Relaxed point defects in LaH3C3O6 (R3m)

Each is one defect in a periodic cell, named by the atoms that it adds and removes. Nearby atoms may have rearranged, and its site needn't be the most stable one. Unless it was free, the lattice is the bulk crystal's, which may come from another functional.

One La vacancy (C21H21La6O42, net moment 1 μB), relaxed in r2SCAN:
90
Lattice="-10.7288 0 0 16.0932 9.2914 0 -5.3644 -3.0971 -9.7325" pbc="T T T"
C 3.107 4.622 -9.356
H -2.794 1.532 -9.201
H 2.744 1.631 -9.195
H 5.352 5.989 -9.242
O -5.345 1.549 -9.039
O -3.952 3.889 -8.969
C -2.8 4.375 -8.967
C -5.639 0.306 -8.887
O 3.937 3.809 -8.82
H 2.411 5.156 -8.694
O -8.517 -1.528 -8.406
O -12.909 -1.4 -8.363
La -10.87 -0.118 -8.404
O -0.141 2.407 -8.439
C -7.476 -1.925 -8.085
H -5.403 -0.098 -7.886
O -6.482 -2.356 -7.682
C 0.246 3.26 -7.664
H -1.431 4.224 -7.709
C -3.099 -1.515 -7.51
O -0.512 4.252 -7.26
H 1.251 3.302 -7.235
O 1.665 6.711 -7.243
H -3.405 -0.615 -6.964
O -7.466 1.627 -7.015
O -3.177 1.947 -7.046
O 5.241 5.556 -7.013
La -5.396 3.064 -6.941
O -9.395 0.725 -6.384
O -1.413 0.792 -6.38
O -10.756 -1.629 -6.319
C -2.422 1.528 -6.151
C -8.266 1.248 -6.139
C 5.171 6.418 -6.12
O 8.306 5.49 -5.617
O -5.374 -0.715 -5.539
O 2.053 4.542 -5.502
La 0.169 6.102 -5.416
H 7.903 7.08 -5.207
H -7.991 1.375 -5.079
H -2.628 1.789 -5.103
H 4.976 6.106 -5.083
O 6.788 3.974 -4.982
O -5.211 1.428 -4.942
O 3.992 3.695 -4.833
C -5.2 0.196 -4.688
C 7.719 4.77 -4.743
O -8.389 -1.405 -4.647
C 2.882 4.251 -4.609
O -0.273 2.634 -4.393
O 3.08 7.905 -4.352
La -0.152 0.04 -4.3
H 8.047 4.866 -3.697
H -5.034 -0.097 -3.64
H 2.634 4.489 -3.562
C 8.432 7.819 -3.558
O 9.386 7.057 -3.457
C -0.24 3.343 -3.368
O -0.171 4.616 -3.393
O 1.395 6.829 -3.389
C 2.487 7.482 -3.34
O -3.132 2.022 -2.893
H -7.982 -0.815 -2.762
O 1.427 0.975 -2.758
O -7.189 1.584 -2.777
O 5.269 5.41 -2.834
La -5.283 3.031 -2.744
O 5.675 7.576 -2.704
O -1.477 0.638 -2.402
H -0.268 2.874 -2.375
H 2.902 7.677 -2.342
C 2.429 1.463 -2.199
C 5.499 6.461 -2.18
C -2.456 1.331 -2.078
O 2.098 4.859 -1.418
O 8.404 5.004 -1.444
O 11.138 8.675 -1.448
La 10.626 6.194 -1.283
H 2.336 1.78 -1.151
H 5.542 6.393 -1.083
H -2.746 1.345 -1.025
O 8.465 7.913 -0.844
O -5.236 1.444 -0.655
O 3.916 3.774 -0.711
O -4.016 3.825 -0.601
C -5.2 0.182 -0.524
C 2.846 4.433 -0.515
C 7.765 4.527 -0.485
O -0.793 2.679 0
O 3.248 8.061 -0.044
